Relaxed structures from a DFT study of interstitial H in amorphous In-Ga-Zn oxide (In:Ga:Zn = 1:2:1)

They can include metastable forms and reference structures, such as a clean host or a free molecule. Learned potentials proposed many of the starting structures, and made any amorphous part.

A periodic cell (Ga36HIn18O99Zn18, charge +1), relaxed in HSE06:
172
Lattice="13.0268 0 0 0 13.0268 0 0 0 13.0268" pbc="T T T"
Ga 3.29 8.252 0.004
Ga 1.299 2.641 0.126
O 12.857 3.825 0.12
O 8.536 12.951 0.13
Ga 10.371 8.127 0.338
O 8.18 5.378 0.466
O 4.783 9.133 0.489
O 7.033 2.579 0.606
Ga 8.619 1.606 0.709
Ga 11.932 10.378 0.713
O 10.161 9.952 0.788
O 0.326 11.629 0.833
Ga 11.331 3.12 0.931
O 12.326 8.536 0.928
Ga 1.492 5.849 1.128
Zn 8.716 11.269 1.078
O 2.339 4.23 1.198
Ga 0.141 0.452 1.316
O 1.792 1.317 1.347
O 4.321 2.345 1.464
O 2.845 7.123 1.498
O 7.284 9.889 1.54
O 11.765 1.602 1.852
O 9.667 7.314 1.902
Ga 9.12 5.536 1.996
O 10.635 4.483 2.056
Zn 5.574 8.924 2.24
Ga 3.733 3.945 2.334
In 3.491 0.505 2.421
O 5.495 4.511 2.415
O 0.317 6.017 2.492
O 6.843 7.442 2.474
Ga 8.319 8.558 2.456
O 8.517 1.757 2.565
In 6.392 2.345 2.619
Zn 12.699 7.873 2.697
O 3.103 11.52 2.726
O 11.88 10.745 2.831
O 5.589 0.351 2.901
In 1.109 11.017 2.902
O 9.403 11.91 2.857
H 11.928 11.711 2.982
Ga 6.428 5.857 3.239
Ga 2.652 7.879 3.168
O 1.191 8.978 3.175
O 0.31 13.008 3.326
O 4.158 8.806 3.476
O 8.156 5.17 3.596
In 11.801 5.176 3.628
Ga 9.145 0.471 3.702
Zn 12.076 1.557 3.74
Ga 10.211 10.59 3.841
O 9.146 9.169 3.933
O 3.164 3.957 4.138
O 12.499 3.365 4.298
O 3.113 0.993 4.373
O 12.067 7.092 4.503
Ga 6.069 12.577 4.473
In 3.576 10.396 4.608
O 10.663 0.707 4.711
O 6.055 2.705 4.663
O 5.555 6.325 4.74
O 2.365 6.866 4.694
O 7.764 0.202 4.879
Zn 1.353 3.72 4.884
O 5.592 10.868 4.852
Zn 4.214 2.359 5.139
Zn 3.795 5.562 5.073
O 1.657 11.101 5.081
In 1.443 0.196 5.296
Ga 8.613 4.628 5.379
O 10.434 5.078 5.464
Ga 0.695 6.98 5.496
O 10.991 10.986 5.472
O 8.594 2.85 5.731
Ga 7.11 1.698 5.863
O 1.086 2.163 6.009
Zn 10.808 7.004 6.05
O 5.586 0.402 6.094
Zn 11.769 3.568 6.138
O 0.593 5.202 6.064
Ga 11.164 12.958 6.322
O 3.745 9.208 6.423
Ga 6.125 6.454 6.473
O 0.304 8.433 6.508
In 0.269 10.472 6.639
In 6.068 9.919 6.656
O 12.938 12.548 6.675
O 7.597 5.404 6.761
O 9.555 8.208 6.887
O 4.419 5.753 6.983
O 11.208 1.775 7.106
O 4.006 2.385 7.115
In 9.903 10.222 7.065
O 7.862 10.873 7.058
Zn 3.313 7.377 7.244
O 2.663 0.163 7.362
O 6.289 8.017 7.396
Ga 4.463 0.546 7.49
Ga 2.128 2.111 7.503
Zn 9.348 2.321 7.454
O 7.684 1.2 7.679
O 10.046 12.308 7.673
Ga 8.22 12.468 7.942
O 12.286 3.957 8.041
Ga 0.837 5.036 8.016
O 1.626 6.723 8.059
Ga 3.401 9.902 8.147
O 2.207 3.804 8.227
Zn 4.298 4.178 8.229
O 11.405 6.751 8.15
O 11.826 9.944 8.19
O 4.973 10.869 8.203
O 1.732 10.598 8.263
Zn 12.954 8.052 8.449
Ga 12.28 2.155 8.584
Ga 9.868 7.728 8.63
O 9.295 3.701 8.752
O 0.941 1.532 8.899
O 6.04 3.502 8.898
Zn 10.79 5.023 8.887
In 7.526 4.942 9.01
O 3.7 8.289 9.05
In 1.523 12.519 9.056
O 4.99 0.419 9.223
Zn 5.668 7.968 9.337
O 8.948 6.458 9.519
O 9.72 9.303 9.66
O 7.737 12.109 9.659
In 6.525 1.73 9.782
Zn 6.113 11.067 9.751
O 3.595 5.094 9.941
O 11.383 1.806 10.128
O 0.778 5.101 10.077
O 6.193 6.268 10.067
In 2.256 6.89 10.124
In 11.442 10.652 10.108
Zn 2.184 3.754 10.261
O 0.489 8.001 10.33
O 13.005 12.104 10.373
O 6.603 9.232 10.5
O 8.24 1.373 10.827
In 9.656 2.879 10.775
O 10.779 4.654 10.834
O 2.584 12.366 10.884
Ga 8.412 9.238 10.955
Ga 4.288 12.975 10.97
O 7.981 4.279 11.128
Ga 4.835 5.694 11.122
O 10.497 12.289 11.106
Ga 11.983 0.422 11.186
Ga 8.636 12.553 11.302
O 5.338 11.603 11.481
O 5.094 1.5 11.561
In 9.217 6.034 11.602
In 12.508 5.379 11.671
O 3.704 7.063 11.695
O 2.6 2.81 11.872
O 12.316 9.981 11.883
Zn 1.325 11.199 11.94
O 8.174 10.773 11.959
O 8.774 7.994 12.232
Ga 0.306 8.374 12.171
O 11.091 6.811 12.288
O 5.253 4.379 12.377
O 12.991 1.114 12.54
O 1.892 9.351 12.532
Ga 4.324 2.747 12.618
O 0.947 6.577 12.567
In 6.251 10.141 12.583
Ga 7.073 4.146 12.73
O 9.927 2.618 12.905

A periodic cell (Ga36HIn18O99Zn18, charge -1), relaxed in r2SCAN:
172
Lattice="13.0268 0 0 0 13.0268 0 0 0 13.0268" pbc="T T T"
Ga 3.418 8.219 0.005
O 12.809 3.785 0.16
O 8.415 12.921 0.186
Ga 1.404 2.893 0.351
Ga 10.374 8.053 0.413
O 12.134 8.753 0.457
O 5.012 8.883 0.481
O 8.051 5.491 0.638
Ga 11.74 10.723 0.634
Ga 8.571 1.577 0.748
O 7.007 2.62 0.674
Ga 11.298 3.024 0.946
O 0.526 11.638 0.874
Ga 0.132 0.431 1.194
Ga 1.393 6.033 1.163
Zn 8.677 11.131 1.214
O 1.735 1.396 1.368
O 2.188 4.362 1.38
O 4.263 2.465 1.497
O 2.912 7.079 1.465
O 9.513 9.199 1.576
O 6.83 10.616 1.625
O 11.748 1.494 1.819
Ga 9.096 5.266 2.104
O 10.549 4.164 2.191
Zn 5.846 9.121 2.329
Ga 3.721 4.074 2.37
O 5.459 4.686 2.398
O 0.069 6.356 2.352
In 3.447 0.569 2.454
O 8.527 1.738 2.598
Zn 12.664 8.253 2.615
In 6.421 2.451 2.709
O 12.035 10.164 2.677
O 3.066 11.573 2.705
O 9.966 6.756 2.765
O 7.135 7.641 2.831
O 9.595 11.915 2.825
O 5.559 0.479 2.919
In 0.997 11.078 2.922
Ga 8.87 8.255 3.033
Ga 2.8 7.885 3.115
O 1.379 9.013 3.108
Ga 6.452 5.982 3.277
O 0.355 0.067 3.402
O 4.317 8.789 3.441
In 11.634 5.394 3.55
O 7.974 4.908 3.631
Ga 9.219 0.445 3.707
Zn 12.122 1.612 3.707
Ga 10.592 10.65 3.688
O 12.469 3.506 4.229
O 3.164 3.953 4.171
O 3.137 1.021 4.432
O 9.391 9.396 4.378
Ga 6.073 12.574 4.404
O 2.373 6.767 4.518
In 3.538 10.39 4.491
O 10.704 0.771 4.747
O 6.073 2.748 4.749
O 12.084 7.172 4.668
O 7.784 0.168 4.844
O 5.517 6.35 4.775
O 5.562 10.883 4.784
Zn 1.305 3.776 4.866
Zn 3.769 5.561 5.125
O 1.649 11.119 5.07
Zn 4.218 2.41 5.154
In 1.422 0.226 5.292
Ga 8.537 4.563 5.42
Ga 0.755 7.003 5.414
O 11.291 11.034 5.396
O 10.358 5.036 5.499
O 8.588 2.792 5.815
Ga 7.118 1.631 5.894
O 1.025 2.218 6.012
O 5.614 0.364 6.092
Zn 11.715 3.535 6.068
O 0.688 5.254 6.086
Zn 10.803 6.901 6.136
Ga 11.224 12.946 6.339
O 3.753 9.231 6.395
Ga 6.069 6.481 6.513
O 0.799 8.438 6.522
In 9.725 10.101 6.512
In 0.227 10.444 6.534
In 5.925 9.912 6.616
O 7.528 5.391 6.783
O 13.001 12.587 6.773
O 9.465 8.102 6.891
O 4.354 5.793 7.029
O 7.761 10.818 6.998
O 4.018 2.387 7.124
O 11.186 1.736 7.159
O 2.622 0.2 7.331
Zn 3.2 7.409 7.326
Ga 4.433 0.5 7.446
O 6.269 8.036 7.428
Ga 2.126 2.157 7.474
Zn 9.343 2.28 7.531
O 10.009 12.114 7.506
O 7.697 1.115 7.731
Ga 8.231 12.349 7.938
O 12.238 3.965 7.986
Ga 0.796 5.024 8.002
O 11.817 9.697 7.965
O 11.417 6.756 8.136
Ga 3.323 9.94 8.126
O 2.205 3.848 8.197
O 1.607 6.672 8.23
O 4.872 10.983 8.154
Zn 4.265 4.188 8.255
O 1.647 10.602 8.273
Zn 0.002 8.033 8.358
Ga 12.274 2.171 8.608
Ga 9.907 7.814 8.644
O 9.244 3.716 8.781
O 6.033 3.542 8.907
Zn 10.77 5.046 8.873
In 1.359 12.557 8.934
O 0.985 1.675 8.968
In 7.516 5.011 9.001
O 3.657 8.353 9.062
O 4.911 0.47 9.206
Zn 5.599 8.006 9.354
O 8.969 6.508 9.529
O 12.457 12.461 9.633
In 6.494 1.731 9.725
O 9.771 9.369 9.69
Zn 6.028 11.032 9.705
O 7.706 12.044 9.675
In 11.559 10.594 9.812
O 3.548 4.975 9.997
O 11.286 1.904 10.131
O 6.157 6.292 10.054
Zn 2.082 3.62 10.249
O 0.688 4.986 10.168
In 2.108 6.738 10.288
O 0.305 7.91 10.329
O 6.608 9.269 10.439
O 8.176 1.372 10.841
In 9.587 2.932 10.81
O 10.75 4.737 10.813
O 2.417 12.441 10.827
Ga 4.148 0.001 10.9
Ga 8.386 9.301 10.932
Ga 11.924 0.451 11.07
Ga 4.814 5.655 11.094
O 7.937 4.332 11.22
O 10.392 12.271 11.265
O 5.172 11.605 11.384
Ga 8.444 12.563 11.368
O 12.76 10.389 11.512
O 5.038 1.485 11.572
In 9.182 6.023 11.652
O 3.685 7.015 11.668
In 12.425 5.41 11.8
O 2.588 2.911 11.978
Ga 0.365 8.628 12.036
O 8.173 10.754 12.048
O 9.024 8.043 12.099
Zn 1.475 11.257 12.094
H 10.551 11.818 12.159
O 12.949 0.945 12.423
O 5.236 4.401 12.409
O 0.92 6.651 12.528
O 2.04 9.341 12.53
Ga 4.332 2.759 12.639
In 6.134 10.406 12.721
Ga 7.031 4.217 12.842
O 9.868 2.588 12.904
O 10.832 6.323 12.966

A periodic cell (Ga36HIn18O99Zn18, charge -1), relaxed in HSE06:
172
Lattice="13.0268 0 0 0 13.0268 0 0 0 13.0268" pbc="T T T"
O 10.735 6.344 0.018
O 8.386 12.951 0.163
O 12.772 3.742 0.315
O 5.011 8.842 0.347
Ga 1.418 2.945 0.436
Ga 10.339 8.111 0.365
O 12.099 8.801 0.39
Ga 8.529 1.598 0.74
O 6.992 2.669 0.704
O 8.033 5.515 0.683
Ga 11.653 10.793 0.696
O 0.485 11.663 0.866
Ga 11.246 2.976 1.04
Ga 0.109 0.453 1.121
Ga 1.403 6.042 1.233
Zn 8.64 11.165 1.201
O 1.688 1.412 1.402
O 2.902 7.12 1.414
O 4.224 2.49 1.505
O 2.184 4.382 1.478
O 6.81 10.595 1.515
O 9.5 9.171 1.594
O 11.714 1.422 1.845
Ga 9.091 5.28 2.14
O 10.536 4.17 2.248
Zn 5.864 9.085 2.22
O 0.017 6.393 2.342
Ga 3.733 4.065 2.438
O 5.465 4.682 2.411
Zn 12.695 8.31 2.401
In 3.448 0.631 2.458
O 8.541 1.751 2.589
O 12 10.203 2.648
O 3.046 11.646 2.627
In 6.455 2.5 2.747
O 7.129 7.627 2.833
O 9.566 11.921 2.832
O 5.574 0.554 2.899
O 9.943 6.725 2.894
In 0.983 11.121 2.911
Ga 2.804 7.978 3.042
O 1.359 9.066 2.961
Ga 8.866 8.234 3.055
Ga 6.437 5.979 3.303
O 4.312 8.884 3.317
O 0.38 0.069 3.469
In 11.642 5.409 3.588
Ga 9.249 0.47 3.702
Zn 12.171 1.582 3.721
O 7.949 4.898 3.659
Ga 10.563 10.651 3.686
O 3.202 3.928 4.224
O 12.477 3.501 4.271
O 2.379 6.816 4.387
O 9.363 9.405 4.376
In 3.637 10.534 4.353
Ga 6.126 12.645 4.362
O 3.173 0.971 4.453
O 5.698 10.927 4.611
O 7.821 0.219 4.842
O 10.721 0.773 4.764
O 6.099 2.742 4.778
O 5.474 6.352 4.778
O 12.137 7.074 4.793
Zn 1.328 3.697 4.881
O 1.662 11.082 5.015
Zn 3.694 5.616 5.149
Zn 4.259 2.339 5.233
In 1.455 0.177 5.314
Ga 8.517 4.569 5.446
Ga 0.847 7.032 5.404
O 11.27 11.017 5.39
O 10.341 4.999 5.534
Ga 7.137 1.635 5.925
O 8.596 2.81 5.874
O 1.079 2.157 6.041
Zn 11.58 3.428 6.04
O 5.629 0.358 6.078
O 0.987 5.277 6.054
Zn 10.825 6.847 6.198
O 3.889 9.527 6.192
Ga 11.245 12.899 6.333
Ga 6.052 6.505 6.496
In 5.965 9.986 6.475
In 9.72 10.078 6.489
In 0.301 10.395 6.532
O 0.903 8.384 6.608
O 7.504 5.412 6.791
O 13.014 12.533 6.756
O 9.501 8.099 6.901
O 7.786 10.832 6.978
O 4.374 5.737 7.063
O 11.188 1.718 7.177
O 4.07 2.297 7.185
O 6.3 8.102 7.309
O 2.65 0.138 7.359
Ga 4.495 0.219 7.493
Ga 2.211 2.073 7.481
O 10.046 12.075 7.532
Zn 9.34 2.288 7.594
O 7.718 1.099 7.739
O 12.286 3.959 7.933
Ga 0.864 4.931 7.87
Zn 3.253 7.07 7.861
Ga 3.376 10.001 7.9
Ga 8.268 12.344 7.936
O 11.894 9.671 7.951
O 4.887 11.202 8.015
O 2.217 3.77 8.214
O 11.39 6.736 8.191
O 1.706 10.611 8.231
Zn 4.294 4.066 8.279
Zn 0.006 7.995 8.422
O 1.52 6.541 8.466
Ga 12.312 2.165 8.596
Ga 9.893 7.801 8.659
O 9.272 3.758 8.813
O 6.087 3.54 8.936
Zn 10.871 5.011 8.934
O 3.832 8.527 8.903
O 1.017 1.654 8.991
In 7.527 5.033 9.001
In 1.371 12.523 8.956
O 4.904 0.506 9.258
Zn 5.728 8.057 9.255
O 8.879 6.584 9.569
O 9.79 9.407 9.638
Zn 5.998 11.094 9.642
O 12.438 12.521 9.571
In 6.488 1.733 9.739
In 11.539 10.662 9.71
O 7.706 12.074 9.661
O 3.49 4.853 10.027
O 6.066 6.29 9.956
O 11.277 1.958 10.107
Zn 1.996 3.426 10.248
O 0.565 4.728 10.416
O 0.18 7.781 10.408
O 6.643 9.337 10.368
In 1.835 6.407 10.57
O 8.179 1.402 10.83
In 9.572 2.969 10.839
O 2.409 12.471 10.847
Ga 4.142 0.023 10.934
O 10.69 4.784 10.869
Ga 8.413 9.367 10.875
Ga 11.897 0.483 11.022
Ga 4.753 5.652 11.033
O 10.383 12.303 11.229
O 7.915 4.377 11.254
O 5.149 11.597 11.342
O 12.787 10.431 11.358
Ga 8.441 12.591 11.354
O 5.026 1.497 11.618
O 3.578 6.989 11.587
In 9.132 6.066 11.667
O 2.57 2.913 12.049
In 12.314 5.327 11.992
O 9.03 8.099 12.044
Ga 0.305 8.721 11.96
O 8.177 10.786 12.012
Zn 1.448 11.277 12.092
H 10.548 11.844 12.106
O 12.915 0.949 12.379
O 5.216 4.442 12.396
O 1.991 9.341 12.498
O 0.867 6.554 12.592
In 6.129 10.382 12.629
Ga 4.322 2.794 12.655
O 9.856 2.597 12.927
Ga 6.997 4.267 12.871
Ga 3.386 8.216 12.947

A periodic cell (Ga36HIn18O99Zn18, charge -1), relaxed in r2SCAN:
172
Lattice="13.0268 0 0 0 13.0268 0 0 0 13.0268" pbc="T T T"
Ga 1.272 2.617 0.139
O 12.849 3.837 0.14
Ga 3.463 8.171 0.067
O 8.419 12.928 0.197
Ga 10.375 8.175 0.273
O 8.11 5.45 0.515
O 4.955 9.053 0.542
O 7.045 2.578 0.649
Ga 8.629 1.592 0.742
O 12.383 8.499 0.738
O 10.256 10.018 0.654
Ga 12.046 10.383 0.806
Ga 11.327 3.152 0.978
Ga 1.513 5.874 1.124
Zn 8.85 11.298 1.131
O 0.366 11.69 1.071
O 2.323 4.231 1.233
Ga 0.119 0.48 1.446
O 1.771 1.361 1.437
O 4.324 2.352 1.512
O 2.971 7.034 1.533
O 7.389 9.95 1.56
O 11.747 1.645 1.931
O 9.695 7.411 1.91
Ga 9.146 5.625 1.988
O 10.629 4.524 2.078
Ga 3.744 3.978 2.345
Zn 5.674 9.016 2.325
O 5.51 4.551 2.43
O 0.322 6.174 2.447
In 3.442 0.499 2.5
O 8.535 1.732 2.602
In 6.392 2.328 2.647
O 6.92 7.52 2.599
Ga 8.399 8.642 2.555
Zn 12.689 8.112 2.712
O 12.011 10.139 2.839
O 2.981 11.527 2.823
O 9.71 11.966 2.819
O 5.559 0.341 2.939
In 0.921 11.041 3.112
Ga 2.751 7.826 3.186
Ga 6.457 5.895 3.261
O 1.353 8.968 3.254
O 0.316 0.082 3.497
O 4.25 8.775 3.524
O 8.187 5.2 3.6
In 11.87 5.242 3.593
Ga 9.206 0.438 3.723
Zn 12.056 1.577 3.837
Ga 10.497 10.602 3.819
O 9.187 9.367 3.983
O 3.179 3.957 4.165
O 12.531 3.409 4.292
O 3.133 0.999 4.471
O 12.112 7.145 4.489
Ga 6.053 12.554 4.506
In 3.492 10.354 4.605
O 6.067 2.72 4.693
O 2.426 6.844 4.737
O 10.638 0.762 4.835
O 5.571 6.298 4.782
O 5.532 10.854 4.845
O 7.765 0.188 4.851
Zn 1.367 3.751 4.915
Zn 3.822 5.529 5.141
Zn 4.228 2.387 5.169
O 1.603 11.103 5.212
In 1.43 0.22 5.389
Ga 8.652 4.639 5.371
O 10.475 5.072 5.448
Ga 0.731 7.043 5.482
O 11.112 10.989 5.56
O 8.624 2.854 5.724
Ga 7.138 1.695 5.861
Zn 10.878 7.017 5.995
O 5.615 0.38 6.143
O 1.059 2.217 6.066
Zn 11.79 3.595 6.14
O 0.6 5.256 6.06
Ga 11.177 12.962 6.419
Ga 6.147 6.455 6.513
O 3.732 9.186 6.461
O 9.491 8.153 6.613
O 0.307 8.437 6.559
In 6.013 9.912 6.665
In 0.171 10.489 6.734
O 7.617 5.383 6.775
O 12.955 12.608 6.838
O 4.444 5.748 7.047
O 7.787 10.942 6.969
O 4.034 2.387 7.141
In 9.827 10.182 7.092
O 11.252 1.789 7.18
Zn 3.298 7.359 7.3
O 2.635 0.194 7.386
Zn 9.39 2.311 7.444
O 6.312 8.016 7.439
Ga 4.449 0.525 7.508
Ga 2.157 2.173 7.524
O 7.694 1.235 7.672
O 9.989 12.304 7.701
Ga 8.162 12.473 7.922
O 12.283 4.005 8.037
Ga 0.826 5.085 8.01
O 1.609 6.762 8.133
O 11.296 6.79 8.095
O 2.238 3.901 8.157
Ga 3.365 9.893 8.191
O 4.93 10.897 8.222
Zn 4.309 4.165 8.287
O 11.769 9.902 8.273
O 1.711 10.603 8.347
Ga 9.59 7.64 8.376
Zn 12.827 8.081 8.504
Ga 12.333 2.211 8.645
O 9.289 3.666 8.761
Zn 10.752 5.059 8.862
O 1.046 1.692 9.015
O 6.009 3.413 8.978
In 7.495 4.852 9.014
O 9.118 9.285 9.048
O 3.7 8.28 9.098
In 1.485 12.564 9.072
O 4.858 0.439 9.277
Zn 5.667 7.963 9.385
O 8.909 6.371 9.46
O 7.562 12.31 9.66
In 6.546 1.59 9.801
Zn 6.084 11.031 9.776
O 3.562 5.014 10
O 6.168 6.216 10.033
O 12.752 12.345 10.034
O 0.76 5.068 10.094
O 11.445 1.949 10.209
Zn 2.117 3.663 10.234
In 2.23 6.844 10.203
In 11.507 10.677 10.266
O 0.437 7.995 10.387
O 6.602 9.228 10.518
In 9.669 2.917 10.806
O 10.775 4.707 10.792
Ga 8.523 9.292 10.778
O 8.25 1.416 10.939
H 10.552 9.374 10.997
O 2.503 12.387 10.981
Ga 4.25 12.928 11.034
Ga 4.845 5.621 11.124
Ga 11.968 0.496 11.223
O 7.97 4.288 11.176
O 10.485 12.396 11.254
Ga 8.633 12.597 11.35
O 5.265 11.509 11.51
In 9.167 6.051 11.587
O 5.106 1.413 11.661
In 12.489 5.425 11.701
O 3.785 7.03 11.702
O 8.226 10.798 11.831
O 2.591 2.779 11.892
O 12.796 10.318 11.979
O 8.78 8.048 12.125
Zn 1.536 11.176 12.145
Ga 0.465 8.473 12.196
O 5.25 4.337 12.41
O 1.046 6.57 12.518
O 10.969 6.612 12.524
O 13.014 1.095 12.607
Ga 4.314 2.705 12.649
O 2.107 9.3 12.616
In 6.378 10.089 12.569
Ga 7.071 4.151 12.79
O 9.931 2.624 12.946

A periodic cell (Ga36HIn18O99Zn18, charge -1), relaxed in HSE06:
172
Lattice="13.0268 0 0 0 13.0268 0 0 0 13.0268" pbc="T T T"
Ga 1.25 2.593 0.127
O 12.843 3.825 0.14
Ga 3.47 8.162 0.061
O 8.438 12.926 0.176
Ga 10.383 8.176 0.257
O 8.121 5.436 0.514
O 4.957 9.054 0.521
O 7.045 2.578 0.648
O 10.267 10.017 0.643
Ga 8.622 1.584 0.735
O 12.382 8.499 0.735
Ga 12.051 10.378 0.812
Ga 11.319 3.154 0.981
Ga 1.515 5.881 1.138
Zn 8.856 11.292 1.122
O 0.319 11.7 1.119
O 2.327 4.246 1.25
O 1.763 1.351 1.427
Ga 0.107 0.482 1.453
O 4.315 2.352 1.509
O 2.962 7.055 1.536
O 7.385 9.944 1.544
O 11.752 1.655 1.934
O 9.683 7.412 1.886
Ga 9.15 5.628 1.986
O 10.635 4.532 2.084
Zn 5.661 8.994 2.306
Ga 3.745 3.976 2.35
O 5.507 4.55 2.427
O 0.312 6.176 2.449
In 3.417 0.496 2.508
Ga 8.387 8.634 2.534
O 8.512 1.697 2.591
In 6.378 2.299 2.631
O 6.911 7.51 2.583
Zn 12.69 8.118 2.72
O 2.955 11.538 2.839
O 9.69 11.942 2.831
O 5.532 0.331 2.929
O 12 10.123 2.858
In 0.899 11.052 3.127
Ga 2.74 7.848 3.185
O 1.347 8.988 3.248
Ga 6.458 5.888 3.253
O 0.321 0.098 3.519
O 4.235 8.799 3.515
O 8.191 5.213 3.6
In 11.874 5.242 3.594
Ga 9.19 0.416 3.721
Zn 12.048 1.583 3.841
Ga 10.48 10.578 3.825
O 9.173 9.341 3.966
O 3.185 3.96 4.168
O 12.526 3.422 4.303
O 3.128 0.998 4.47
O 12.119 7.124 4.508
Ga 6.024 12.569 4.507
In 3.481 10.362 4.607
O 6.065 2.697 4.663
O 2.416 6.853 4.723
O 7.744 0.183 4.841
O 10.622 0.756 4.824
O 5.581 6.298 4.774
Zn 1.367 3.749 4.92
O 5.504 10.878 4.876
Zn 3.822 5.551 5.122
Zn 4.226 2.387 5.166
O 1.599 11.106 5.216
In 1.435 0.219 5.392
Ga 8.645 4.649 5.372
O 10.465 5.076 5.452
Ga 0.734 7.037 5.497
O 11.091 10.978 5.561
O 8.602 2.87 5.732
Ga 7.137 1.693 5.847
Zn 10.871 7.013 6.006
O 5.6 0.407 6.135
O 1.073 2.211 6.061
Zn 11.784 3.611 6.149
O 0.622 5.254 6.078
Ga 11.171 12.956 6.402
Ga 6.145 6.461 6.505
O 3.722 9.196 6.459
O 0.323 8.441 6.563
O 9.514 8.168 6.651
In 6.014 9.926 6.668
In 0.175 10.488 6.738
O 7.611 5.395 6.775
O 12.946 12.599 6.814
O 4.443 5.756 7.032
O 7.793 10.93 6.989
O 4.019 2.405 7.141
In 9.838 10.189 7.115
O 11.239 1.795 7.168
Zn 3.302 7.366 7.307
O 2.645 0.206 7.399
Zn 9.373 2.315 7.447
O 6.291 8.027 7.418
Ga 4.45 0.561 7.51
Ga 2.141 2.169 7.532
O 7.689 1.224 7.66
O 9.987 12.308 7.683
Ga 8.166 12.471 7.922
O 12.287 4.003 8.047
Ga 0.834 5.077 8.026
O 1.615 6.752 8.14
O 11.31 6.79 8.116
O 2.227 3.877 8.202
Ga 3.369 9.897 8.184
O 4.941 10.873 8.235
Zn 4.312 4.176 8.279
O 11.781 9.914 8.277
O 1.721 10.618 8.334
Ga 9.626 7.65 8.409
Zn 12.839 8.084 8.51
Ga 12.311 2.203 8.635
O 9.289 3.665 8.773
Zn 10.761 5.055 8.884
O 1.008 1.658 8.986
O 6.028 3.427 8.971
In 7.509 4.862 9.018
O 3.694 8.287 9.097
O 9.154 9.287 9.09
In 1.477 12.563 9.06
O 4.905 0.439 9.264
Zn 5.665 7.966 9.374
O 8.927 6.367 9.466
O 7.59 12.294 9.659
In 6.555 1.617 9.797
Zn 6.095 11.041 9.784
O 3.574 5.033 9.99
O 6.172 6.219 10.023
O 0.76 5.09 10.113
O 12.777 12.314 10.063
O 11.428 1.925 10.199
In 2.236 6.857 10.198
Zn 2.131 3.705 10.262
In 11.525 10.653 10.286
O 0.472 8.016 10.393
O 6.587 9.229 10.528
In 9.671 2.913 10.811
O 10.786 4.69 10.811
Ga 8.491 9.28 10.786
O 8.253 1.414 10.917
O 2.531 12.386 10.942
H 10.646 9.305 11.007
Ga 4.268 12.944 11.015
Ga 4.855 5.628 11.117
Ga 11.969 0.481 11.211
O 7.979 4.292 11.181
O 10.49 12.378 11.228
Ga 8.643 12.587 11.332
O 5.277 11.535 11.519
O 5.088 1.443 11.636
In 9.182 6.041 11.589
In 12.493 5.419 11.72
O 3.78 7.018 11.701
O 8.218 10.789 11.831
O 2.582 2.793 11.907
O 12.829 10.324 12
O 8.8 8.035 12.105
Zn 1.579 11.137 12.069
Ga 0.474 8.471 12.205
O 5.257 4.339 12.399
O 1.034 6.57 12.537
O 10.975 6.609 12.514
O 12.999 1.092 12.605
O 2.125 9.29 12.601
In 6.369 10.111 12.571
Ga 4.307 2.716 12.654
Ga 7.074 4.15 12.789
O 9.924 2.622 12.953
